Relaxed structures: Ia-3 Sc2O3(110) on F-43m BN(110)

1 cell of Sc2O3(110) on 8 of BN(110), with [1-11] along [1-1-2]; the film is strained by +3.8% and +3.8% in the plane and −2.5% along its normal. The learned potential PET-MAD placed the film on the substrate, for up to three pairs of terminations. DFT then relaxed up to 6 Å on each side of the interface, with the rest of the substrate held and the rest of the film rigid, and the same atoms of each slab alone.

The interface (88 B, 88 N, 72 O and 48 Sc atoms), relaxed in r2SCAN+rVV10:
296
Lattice="5.1061 7.2211 0 -5.1061 7.2211 0 0 0 48" pbc="T T F"
N -1.277 2.765 7.396
N 1.276 2.765 7.396
N -3.83 6.375 7.396
N -1.277 6.375 7.396
N 1.276 6.375 7.396
N 3.829 6.375 7.396
N -1.277 9.986 7.396
N 1.276 9.986 7.396
B 0 3.421 7.615
B -2.554 7.031 7.615
B -0.001 7.031 7.615
B 2.553 7.031 7.615
B -2.554 10.642 7.615
B -0.001 10.642 7.615
B 2.553 10.642 7.615
B -0.001 14.253 7.615
N 0 0.923 8.636
N -2.553 4.534 8.636
N 0 4.534 8.636
N 2.553 4.534 8.636
B -1.277 5.412 8.619
B 1.276 5.412 8.619
N -2.553 8.144 8.636
N 0 8.144 8.636
N 2.553 8.144 8.636
B -3.83 9.022 8.619
B -1.277 9.022 8.619
B 1.276 9.022 8.619
B 3.829 9.022 8.619
N 0 11.755 8.636
B -1.277 12.633 8.619
B 1.276 12.633 8.619
N -1.277 2.706 9.944
N 1.276 2.706 9.944
N -3.83 6.317 9.944
N -1.277 6.317 9.944
N 1.276 6.317 9.944
N 3.829 6.317 9.944
N -1.277 9.928 9.944
N 1.276 9.928 9.944
B 0 3.607 9.96
B -2.553 7.217 9.96
B 0 7.217 9.96
B 2.553 7.217 9.96
B -2.553 10.828 9.96
B 0 10.828 9.96
B 2.553 10.828 9.96
B 0 14.439 9.96
N 0 0.903 11.212
B -1.277 1.805 11.212
B 1.277 1.805 11.212
N -2.553 4.513 11.212
N 0 4.513 11.212
N 2.553 4.513 11.212
B -3.83 5.416 11.212
B -1.277 5.416 11.212
B 1.276 5.416 11.212
B 3.83 5.416 11.212
N -2.553 8.124 11.212
N 0 8.124 11.212
N 2.553 8.124 11.212
B -1.276 9.026 11.212
B 1.276 9.026 11.212
N 0 11.734 11.212
B 0 0 12.489
N -1.276 2.708 12.489
N 1.276 2.708 12.489
B -2.553 3.611 12.489
B 0 3.611 12.489
B 2.553 3.611 12.489
N -3.83 6.319 12.489
N -1.276 6.319 12.489
N 1.276 6.319 12.489
N 3.83 6.319 12.489
B -2.553 7.221 12.489
B 0 7.221 12.489
B 2.553 7.221 12.489
N -1.276 9.929 12.489
N 1.276 9.929 12.489
B 0 10.832 12.489
N 0 0.903 13.765
B -1.277 1.805 13.765
B 1.277 1.805 13.765
N -2.553 4.513 13.765
N 0 4.513 13.765
N 2.553 4.513 13.765
B -3.83 5.416 13.765
B -1.277 5.416 13.765
B 1.276 5.416 13.765
B 3.83 5.416 13.765
N -2.553 8.124 13.765
N 0 8.124 13.765
N 2.553 8.124 13.765
B -1.276 9.026 13.765
B 1.276 9.026 13.765
N 0 11.734 13.765
B 0 0 15.042
N -1.276 2.708 15.042
N 1.276 2.708 15.042
B -2.553 3.611 15.042
B 0 3.611 15.042
B 2.553 3.611 15.042
N -3.83 6.319 15.042
N -1.276 6.319 15.042
N 1.276 6.319 15.042
N 3.83 6.319 15.042
B -2.553 7.221 15.042
B 0 7.221 15.042
B 2.553 7.221 15.042
N -1.276 9.929 15.042
N 1.276 9.929 15.042
B 0 10.832 15.042
N 0 0.903 16.318
B -1.277 1.805 16.318
B 1.276 1.805 16.318
N -2.553 4.513 16.318
N 0 4.513 16.318
N 2.553 4.513 16.318
B -3.83 5.416 16.318
B -1.277 5.416 16.318
B 1.276 5.416 16.318
B 3.83 5.416 16.318
N -2.553 8.124 16.318
N 0 8.124 16.318
N 2.553 8.124 16.318
B -1.276 9.026 16.318
B 1.276 9.026 16.318
N 0 11.734 16.318
B -0.002 0.008 17.613
N -1.278 2.707 17.589
N 1.274 2.707 17.597
B 0.008 3.612 17.612
B 2.543 3.601 17.61
N -3.833 6.323 17.592
N -1.273 6.316 17.585
N 1.28 6.309 17.59
N 3.827 6.314 17.578
B -2.554 7.214 17.573
B 0.01 7.213 17.606
B 2.547 7.204 17.558
N -1.276 9.92 17.581
N 1.279 9.921 17.579
B 0.001 10.811 17.554
B 2.555 10.822 17.566
N -0.004 0.929 18.922
B -1.264 1.803 18.889
B 1.27 1.832 18.938
N -2.56 4.538 18.873
N 0.01 4.525 18.912
N 2.554 4.513 18.905
B -1.256 5.404 18.878
B 1.282 5.397 18.919
B 3.814 5.393 18.858
N -2.558 8.133 18.895
N 0.004 8.125 18.899
N 2.55 8.142 18.869
B -1.265 8.999 18.863
B 1.263 8.998 18.886
N 0 11.752 18.87
B 1.26 12.655 18.906
B 2.525 7.028 19.845
B -2.598 7.03 19.904
B 0.034 10.645 19.855
B 2.532 10.679 19.888
N 3.809 6.34 20.046
N -1.315 2.748 20.098
N -1.301 6.346 20.084
N -3.852 6.354 20.149
N 1.314 6.355 20.145
N -1.23 9.951 20.072
N 1.281 9.986 20.116
N 1.302 2.711 20.161
B 0.039 3.566 20.206
B 0.034 7.163 20.218
B 5.078 7.196 20.199
B -2.556 10.756 20.186
O -0.079 4.22 21.553
O -0.031 7.747 21.596
O -0.346 0.54 21.676
O 2.734 4.052 21.7
Sc -1.535 9.139 21.959
Sc -1.519 5.778 22.079
Sc 3.754 5.835 22.054
Sc -1.313 2.495 22.185
O -2.609 4.153 22.327
O -2.61 7.542 22.388
Sc 1.181 4.354 23.214
O 0.109 12.785 23.429
O 2.415 6.181 23.516
Sc -4.268 7.646 23.503
Sc 0.863 7.684 23.537
O -0.336 9.568 23.485
O 0.12 2.495 23.697
O 2.414 9.066 23.701
O -0.263 5.802 23.751
Sc 1.245 10.968 23.818
O 2.384 3.867 24.969
O -2.686 7.79 25.003
Sc 3.806 5.555 25.084
O -2.3 4.206 25.225
Sc -1.328 2.221 25.287
O 4.758 7.495 25.336
Sc -1.337 9.464 25.33
Sc -1.355 6.139 25.52
O 0.056 7.835 25.515
O 0.003 11.167 25.618
Sc -3.887 7.935 26.73
O 2.748 5.923 26.786
O 2.327 9.191 26.792
O 0.002 2.573 26.895
Sc 1.559 4.05 26.96
O 0.01 5.527 27.026
Sc 1.603 11.272 26.961
O -2.782 6.126 27.13
O -2.357 9.409 27.134
Sc 1.219 7.386 27.192
O 0.006 11.393 28.348
O 0.056 0.26 28.412
Sc -1.362 1.967 28.421
O -0.354 7.822 28.582
O -2.323 3.89 28.73
Sc -1.339 5.854 28.656
Sc 3.767 5.857 28.657
O 2.372 4.23 28.903
Sc -1.316 9.748 28.891
O 2.423 7.538 28.966
Sc 1.208 11.546 30.121
O -0.323 2.305 30.178
O 0.105 5.587 30.184
O -2.686 6.186 30.286
Sc -4.233 7.663 30.353
Sc 0.827 7.663 30.353
O -2.679 9.137 30.417
O 0.102 9.741 30.522
O -0.319 13.01 30.527
Sc 1.207 3.779 30.582
O 2.419 7.786 31.74
O -2.725 3.871 31.799
Sc -1.316 5.576 31.811
Sc -1.337 2.245 32.048
O 2.777 4.219 31.972
Sc -1.34 9.47 32.047
O -0.35 7.493 32.125
O 0.048 0.622 32.295
Sc 3.745 6.137 32.283
O 0.01 3.924 32.355
Sc 1.219 7.935 33.512
O -2.358 5.923 33.569
O -2.779 9.191 33.574
Sc 1.603 4.051 33.743
O 0.002 9.795 33.677
Sc 1.559 11.271 33.743
O 0.01 12.749 33.809
O 2.324 6.126 33.912
O 2.749 9.409 33.916
Sc -3.887 7.386 33.974
O 0.006 4.172 35.13
O 0.056 7.481 35.195
Sc -1.362 9.188 35.204
O -0.354 0.601 35.364
Sc -1.339 5.858 35.439
Sc 3.767 5.854 35.439
O -2.323 11.112 35.513
Sc -1.316 2.527 35.673
O -2.734 4.23 35.685
O -2.683 7.538 35.748
Sc 1.193 4.326 36.873
O -0.286 9.563 36.936
O 0.118 12.789 36.948
O 2.432 6.206 37.059
Sc -4.281 7.688 37.102
Sc 0.89 7.667 37.074
O 2.423 9.135 37.169
O 0.113 2.504 37.268
O -0.329 5.795 37.303
Sc 1.222 10.964 37.294
O 2.458 3.875 38.469
O -2.636 7.85 38.494
Sc 3.844 5.607 38.584
O -2.258 4.17 38.724
Sc -1.287 2.171 38.931
O 4.786 7.487 38.879
Sc -1.296 9.488 38.868
O 0.089 7.847 39.015
Sc -1.312 6.106 39.144
O 0.067 11.174 39.198
O 0.18 2.566 40.223
Sc -3.719 8.02 40.168
Sc 1.577 4.005 40.279
O 2.761 5.901 40.28
Sc 1.701 11.286 40.306
O 0.144 5.603 40.447
Sc 1.392 7.28 40.425
O 2.232 9.223 40.392
O -3.009 6.059 40.548
O -2.331 9.507 40.621

The strained slab of Ia-3 Sc2O3(110) alone (72 O and 48 Sc atoms), relaxed in r2SCAN+rVV10:
120
Lattice="5.1061 7.2211 0 -5.1061 7.2211 0 0 0 32" pbc="T T F"
O -0.031 4.215 6.506
O -0.016 7.569 6.588
O 4.393 7.82 6.775
Sc -1.384 9.074 6.783
O -2.104 11.119 6.801
Sc -1.222 5.815 6.928
Sc 3.794 5.882 6.942
Sc -1.215 2.62 7.087
O -2.588 4.26 7.118
O -2.658 7.616 7.069
Sc 1.325 4.275 8.055
O 0.13 12.826 8.242
Sc -4.278 7.673 8.327
O 2.453 6.154 8.355
Sc 0.903 7.694 8.434
O -0.276 9.525 8.351
O 0.158 2.516 8.583
O 2.441 9.166 8.564
O -0.232 5.806 8.662
Sc 1.319 11.002 8.658
O -2.664 7.8 9.823
O 2.424 3.872 9.882
Sc 3.837 5.553 9.952
O -2.269 4.22 10.091
Sc -1.308 2.227 10.158
O 4.782 7.499 10.195
Sc -1.315 9.469 10.182
Sc -1.33 6.149 10.389
O 0.072 7.85 10.408
O 0.046 11.197 10.449
O 2.773 5.927 11.648
Sc -3.862 7.939 11.592
O 2.352 9.195 11.654
O 0.027 2.577 11.757
Sc 1.584 4.054 11.822
Sc 1.627 11.276 11.823
O 0.035 5.531 11.889
O -2.758 6.13 11.992
O -2.332 9.413 11.996
Sc 1.244 7.39 12.054
O 0.03 11.397 13.21
O 0.081 0.264 13.274
Sc -1.337 1.97 13.283
O -0.33 7.826 13.444
Sc -1.314 5.858 13.518
Sc 3.792 5.861 13.519
O -2.299 3.894 13.593
O 2.397 4.234 13.765
O 2.447 7.542 13.828
Sc -1.291 9.752 13.753
O -0.298 2.309 15.04
O 0.13 5.591 15.046
Sc 1.233 11.55 14.983
O -2.661 6.19 15.149
Sc -4.208 7.666 15.215
Sc 0.851 7.667 15.216
O -2.654 9.14 15.279
Sc 1.232 3.783 15.444
O 0.126 9.744 15.384
O -0.294 13.013 15.389
O 2.444 7.79 16.602
O -2.701 3.875 16.661
Sc -1.291 5.58 16.674
O 2.802 4.223 16.834
Sc -1.312 2.249 16.91
Sc -1.315 9.474 16.909
O -0.325 7.497 16.987
Sc 3.769 6.141 17.145
O 0.073 0.626 17.157
O 0.035 3.928 17.218
O -2.333 5.927 18.431
Sc 1.244 7.939 18.374
O -2.754 9.195 18.436
O 0.027 9.799 18.539
Sc 1.627 4.054 18.605
Sc 1.584 11.275 18.605
O 0.035 12.753 18.671
O 2.349 6.13 18.774
Sc -3.862 7.39 18.837
O 2.774 9.413 18.778
O 0.03 4.176 19.992
O 0.081 7.485 20.057
Sc -1.338 9.192 20.066
O -0.33 0.605 20.226
Sc -1.314 5.861 20.301
Sc 3.792 5.858 20.301
O -2.299 11.115 20.375
Sc -1.291 2.531 20.535
O -2.709 4.234 20.547
O -2.659 7.542 20.611
Sc 1.218 4.329 21.735
O -0.261 9.567 21.798
O 0.143 12.793 21.81
O 2.456 6.21 21.922
Sc 0.914 7.671 21.936
Sc -4.256 7.692 21.964
O 2.448 9.138 22.032
O 0.137 2.507 22.13
O -0.305 5.799 22.165
Sc 1.247 10.967 22.157
O 2.483 3.879 23.331
Sc 3.869 5.611 23.446
O -2.611 7.854 23.356
O -2.233 4.174 23.587
O 4.811 7.491 23.741
Sc -1.271 9.491 23.73
Sc -1.262 2.174 23.793
O 0.114 7.851 23.877
Sc -1.287 6.11 24.006
O 0.092 11.178 24.06
Sc -3.694 8.024 25.03
O 0.204 2.57 25.085
Sc 1.601 4.009 25.141
O 2.786 5.905 25.142
Sc 1.726 11.29 25.168
O 0.168 5.607 25.309
Sc 1.416 7.284 25.288
O 2.257 9.227 25.254
O -2.984 6.063 25.41
O -2.306 9.51 25.483

The interface (88 B, 88 N, 72 O and 48 Sc atoms), relaxed in r2SCAN+rVV10:
296
Lattice="5.1061 7.2211 0 -5.1061 7.2211 0 0 0 48" pbc="T T F"
N -1.277 2.765 7.329
N 1.276 2.765 7.329
N -3.83 6.375 7.329
N -1.277 6.375 7.329
N 1.276 6.375 7.329
N 3.829 6.375 7.329
N -1.277 9.986 7.329
N 1.276 9.986 7.329
B 0 3.421 7.548
B -2.554 7.031 7.548
B -0.001 7.031 7.548
B 2.553 7.031 7.548
B -2.554 10.642 7.548
B -0.001 10.642 7.548
B 2.553 10.642 7.548
B -0.001 14.253 7.548
N 0 0.923 8.57
N -2.553 4.534 8.57
N 0 4.534 8.57
N 2.553 4.534 8.57
B -1.277 5.412 8.552
B 1.276 5.412 8.552
N -2.553 8.144 8.57
N 0 8.144 8.57
N 2.553 8.144 8.57
B -3.83 9.022 8.552
B -1.277 9.022 8.552
B 1.276 9.022 8.552
B 3.829 9.022 8.552
N 0 11.755 8.57
B -1.277 12.633 8.552
B 1.276 12.633 8.552
N -1.277 2.706 9.877
N 1.276 2.706 9.877
B 0 3.607 9.893
N -3.83 6.317 9.877
N -1.277 6.317 9.877
N 1.276 6.317 9.877
N 3.829 6.317 9.877
B -2.553 7.217 9.893
B 0 7.217 9.893
B 2.553 7.217 9.893
N -1.277 9.928 9.877
N 1.276 9.928 9.877
B -2.553 10.828 9.893
B 0 10.828 9.893
B 2.553 10.828 9.893
B 0 14.439 9.893
N 0 0.903 11.145
B -1.277 1.805 11.145
B 1.277 1.805 11.145
N -2.553 4.513 11.145
N 0 4.513 11.145
N 2.553 4.513 11.145
B -3.83 5.416 11.145
B -1.277 5.416 11.145
B 1.276 5.416 11.145
B 3.83 5.416 11.145
N -2.553 8.124 11.145
N 0 8.124 11.145
N 2.553 8.124 11.145
B -1.276 9.026 11.145
B 1.276 9.026 11.145
N 0 11.734 11.145
B 0 0 12.422
N -1.276 2.708 12.422
N 1.276 2.708 12.422
B -2.553 3.611 12.422
B 0 3.611 12.422
B 2.553 3.611 12.422
N -3.83 6.319 12.422
N -1.276 6.319 12.422
N 1.276 6.319 12.422
N 3.83 6.319 12.422
B -2.553 7.221 12.422
B 0 7.221 12.422
B 2.553 7.221 12.422
N -1.276 9.929 12.422
N 1.276 9.929 12.422
B 0 10.832 12.422
N 0 0.903 13.698
B -1.277 1.805 13.698
B 1.277 1.805 13.698
N -2.553 4.513 13.698
N 0 4.513 13.698
N 2.553 4.513 13.698
B -3.83 5.416 13.698
B -1.277 5.416 13.698
B 1.276 5.416 13.698
B 3.83 5.416 13.698
N -2.553 8.124 13.698
N 0 8.124 13.698
N 2.553 8.124 13.698
B -1.276 9.026 13.698
B 1.276 9.026 13.698
N 0 11.734 13.698
B 0 0 14.975
N -1.276 2.708 14.975
N 1.276 2.708 14.975
B -2.553 3.611 14.975
B 0 3.611 14.975
B 2.553 3.611 14.975
N -3.83 6.319 14.975
N -1.276 6.319 14.975
N 1.276 6.319 14.975
N 3.83 6.319 14.975
B -2.553 7.221 14.975
B 0 7.221 14.975
B 2.553 7.221 14.975
N -1.276 9.929 14.975
N 1.276 9.929 14.975
B 0 10.832 14.975
N 0 0.903 16.251
B -1.277 1.805 16.251
B 1.276 1.805 16.251
N -2.553 4.513 16.251
N 0 4.513 16.251
N 2.553 4.513 16.251
B -3.83 5.416 16.251
B -1.277 5.416 16.251
B 1.276 5.416 16.251
B 3.83 5.416 16.251
N -2.553 8.124 16.251
N 0 8.124 16.251
N 2.553 8.124 16.251
B -1.276 9.026 16.251
B 1.276 9.026 16.251
N 0 11.734 16.251
N -1.281 2.699 17.517
N 1.276 2.712 17.524
B -0.01 3.605 17.537
B 2.555 3.612 17.51
N -3.832 6.315 17.521
N -1.278 6.312 17.513
N 1.273 6.309 17.518
N 3.836 6.317 17.534
B -2.557 7.21 17.494
B 0.002 7.206 17.491
B 5.098 7.226 17.542
N -1.276 9.933 17.524
N 1.279 9.922 17.513
B -0.001 10.835 17.546
B 2.558 10.813 17.492
B 2.562 7.212 17.551
N 0.002 0.934 18.84
B 1.254 1.815 18.823
N -2.556 4.52 18.811
N -0.014 4.518 18.831
N 2.559 4.541 18.83
B -1.271 5.388 18.818
B 1.264 5.396 18.814
N -2.556 8.149 18.803
N -0.003 8.147 18.805
N 2.556 8.108 18.843
B -1.282 9.037 18.829
B 1.296 8.994 18.791
B 3.815 9.005 18.846
B 1.266 12.623 18.816
N 0.004 11.746 18.864
B -1.247 12.667 18.879
B -2.521 7.054 19.797
B -0.022 7.053 19.798
B 2.565 10.624 19.797
B -2.538 10.675 19.849
N 1.28 2.765 20.043
N 1.24 6.338 20.018
N -3.779 6.367 20.018
N -1.276 6.379 20.04
N 1.28 9.941 19.997
B 0.006 0.008 20.104
N -1.325 2.726 20.052
B -0.082 3.566 20.128
N 3.889 6.331 20.102
N -1.307 9.942 20.07
B -0.031 10.749 20.127
B 2.598 7.109 20.183
O 0.207 0.641 21.55
O -0.152 4.136 21.544
O 2.475 7.656 21.593
O 0.108 11.166 21.678
Sc 1.091 9.184 21.911
Sc 0.932 5.824 22.031
Sc 0.781 13.051 21.968
Sc 1.303 2.536 22.121
O 2.321 4.401 22.219
O -0.106 7.698 22.271
Sc 3.829 7.97 23.139
O -2.692 5.693 23.166
O 2.396 9.678 23.336
Sc -1.333 4.051 23.476
O -2.258 9.257 23.478
Sc -1.366 11.252 23.479
O -0.371 13.243 23.637
O 0.02 2.342 23.748
Sc -1.335 7.34 23.78
O -0.021 5.571 23.909
Sc -3.86 5.538 25.016
O 2.773 7.578 24.988
O 2.363 4.27 25.079
O 0.056 10.915 25.124
Sc -3.468 9.435 25.223
O 0.039 7.961 25.319
Sc 1.589 9.422 25.251
O -2.319 4.102 25.382
O -2.768 7.351 25.396
Sc 1.252 6.096 25.465
O 0.041 2.087 26.587
Sc -1.327 11.514 26.661
O 0.091 13.221 26.651
O -0.319 5.659 26.821
Sc -1.304 7.626 26.896
Sc 3.802 7.623 26.896
O -2.288 9.59 26.97
Sc -1.281 3.733 27.13
O 2.407 9.25 27.142
O 2.458 5.942 27.205
Sc 1.243 1.934 28.361
O 0.14 7.893 28.423
O -0.288 11.175 28.417
O -2.651 7.295 28.526
Sc 0.862 5.817 28.593
Sc 0.908 13.039 28.592
O -2.643 4.344 28.656
O -0.284 0.471 28.766
O 0.137 3.74 28.762
Sc 1.242 9.701 28.822
O 2.454 5.694 29.979
O -2.69 9.609 30.039
Sc -1.28 7.905 30.051
O 2.813 9.262 30.211
Sc -1.305 4.01 30.286
Sc -1.302 11.235 30.287
O -0.315 5.988 30.364
Sc 3.78 7.344 30.522
O 0.083 12.859 30.534
O 0.045 9.557 30.595
O -2.744 4.289 31.813
Sc 1.254 5.545 31.751
O -2.323 7.557 31.808
O 0.037 3.686 31.916
O 0.046 0.732 32.048
Sc -3.512 9.431 31.982
Sc 1.638 9.43 31.982
O 2.784 4.072 32.156
Sc -3.852 6.094 32.214
O 2.359 7.355 32.151
Sc -1.327 4.293 33.443
O 0.091 5.999 33.434
O 0.041 9.308 33.37
O -0.319 12.88 33.603
Sc -1.304 7.623 33.678
Sc 3.802 7.626 33.678
O 2.818 9.59 33.752
O -2.699 9.25 33.924
Sc -1.281 10.954 33.912
O -2.648 5.942 33.988
Sc 1.243 9.155 35.143
O 0.14 0.672 35.206
O -0.287 3.954 35.2
O 2.455 7.295 35.308
O 2.463 4.344 35.439
Sc 0.908 5.818 35.374
Sc 0.862 13.038 35.375
O -0.284 7.692 35.549
O 0.137 10.961 35.544
Sc 1.242 2.48 35.604
O -2.666 5.744 36.745
Sc 3.821 7.917 36.804
O 2.416 9.614 36.787
Sc -1.303 4.013 37.013
O -2.298 9.261 36.999
Sc -1.311 11.209 37.033
O -0.345 13.206 37.108
Sc -1.36 7.314 37.232
O 0.061 5.637 37.313
O 0.043 2.343 37.376
O 2.717 7.566 38.526
Sc 1.16 12.767 38.538
O 2.325 4.279 38.611
O 0.043 10.928 38.629
O -2.347 4.075 38.844
O 0.032 7.917 38.84
Sc 1.581 9.453 38.757
Sc -3.454 9.443 38.873
O -2.754 7.371 38.952
Sc 1.157 6.035 39.142
O 0.039 2.151 40.138
Sc -1.408 11.602 40.109
O -0.021 13.237 40.093
Sc -1.313 7.648 40.25
Sc 3.715 7.575 40.252
Sc -1.237 3.615 40.407
O -0.515 5.662 40.401
O -1.921 9.583 40.426
O 2.498 9.335 40.597
O 2.521 5.974 40.68

The strained slab of Ia-3 Sc2O3(110) alone (72 O and 48 Sc atoms), relaxed in r2SCAN+rVV10:
120
Lattice="5.1061 7.2211 0 -5.1061 7.2211 0 0 0 32" pbc="T T F"
O -0.283 4.062 6.514
O 0.403 0.614 6.593
O 2.348 7.381 6.687
Sc 1.106 9.049 6.71
Sc 0.907 5.774 6.848
O 0.266 10.998 6.754
Sc 0.794 13.058 6.836
O 2.306 4.339 6.921
O -0.264 7.67 6.858
Sc 1.112 2.569 6.976
O -2.679 5.723 7.942
Sc 3.806 7.881 7.995
O 2.408 9.617 8.121
Sc -1.326 11.165 8.206
Sc -1.317 4.04 8.273
O -2.292 9.262 8.259
O -0.353 13.169 8.416
O 0.022 2.406 8.643
Sc -1.356 7.377 8.551
O 0.036 5.644 8.669
Sc -3.838 5.516 9.839
O 2.825 7.567 9.836
O 2.38 4.277 9.869
Sc -3.442 9.461 10.034
O 0.069 10.907 9.964
O 0.059 7.981 10.073
Sc 1.604 9.439 10.057
O -2.323 4.114 10.199
O -2.732 7.341 10.19
Sc 1.297 6.098 10.261
O 0.069 2.093 11.39
Sc -1.299 11.519 11.463
O 0.119 13.226 11.454
O -0.291 5.664 11.624
Sc -1.276 7.631 11.698
Sc 3.83 7.628 11.699
O -2.26 9.596 11.772
Sc -1.253 3.738 11.932
O 2.436 9.256 11.944
O 2.486 5.948 12.008
Sc 1.271 1.94 13.163
O 0.168 7.899 13.226
O -0.259 11.181 13.22
O -2.623 7.3 13.328
Sc 0.89 5.822 13.395
Sc 0.937 13.045 13.395
O -2.615 4.349 13.459
O -0.256 0.476 13.569
O 0.165 3.745 13.564
Sc 1.27 9.707 13.624
O 2.482 5.7 14.782
O -2.662 9.615 14.841
Sc -1.252 7.91 14.853
O 2.841 9.267 15.013
Sc -1.277 4.016 15.089
Sc -1.274 11.241 15.089
O -0.286 5.993 15.167
Sc 3.808 7.349 15.325
O 0.111 12.864 15.337
O 0.073 9.562 15.397
O -2.716 4.295 16.616
Sc 1.282 5.551 16.554
O -2.295 7.563 16.61
O 0.065 3.691 16.719
Sc -3.483 9.436 16.784
Sc 1.666 9.435 16.785
O 0.074 0.737 16.85
O 2.813 4.077 16.958
Sc -3.824 6.1 17.016
O 2.387 7.36 16.954
Sc -1.299 4.298 18.245
O 0.119 6.005 18.236
O 0.069 9.314 18.172
O -0.291 12.885 18.406
Sc -1.276 7.628 18.481
Sc 3.831 7.631 18.48
O 2.846 9.595 18.555
O -2.67 9.256 18.727
Sc -1.252 10.959 18.715
O -2.62 5.948 18.79
Sc 1.271 9.161 19.945
O 0.168 0.678 20.008
O -0.259 3.96 20.002
O 2.484 7.3 20.111
O 2.491 4.349 20.241
Sc 0.936 5.823 20.177
Sc 0.89 13.044 20.177
O 0.165 10.966 20.346
Sc 1.27 2.486 20.406
O -0.256 7.697 20.351
O -2.637 5.749 21.548
Sc 3.849 7.923 21.606
O 2.444 9.62 21.59
Sc -1.275 4.018 21.815
O -2.27 9.266 21.802
Sc -1.283 11.214 21.836
O -0.317 13.212 21.911
Sc -1.332 7.319 22.034
O 0.089 5.642 22.116
O 0.072 2.349 22.178
Sc -3.918 5.552 23.341
O 2.745 7.571 23.328
O 2.354 4.284 23.413
O 0.071 10.934 23.432
O -2.319 4.081 23.646
O 0.06 7.922 23.643
Sc 1.609 9.459 23.559
Sc -3.426 9.449 23.675
O -2.726 7.376 23.755
Sc 1.185 6.04 23.945
O 0.067 2.156 24.94
Sc -1.38 11.608 24.912
O 0.007 13.242 24.895
Sc 3.743 7.581 25.055
Sc -1.285 7.653 25.053
Sc -1.209 3.621 25.21
O -0.486 5.667 25.203
O -1.893 9.589 25.229
O 2.526 9.341 25.4
O 2.549 5.979 25.483
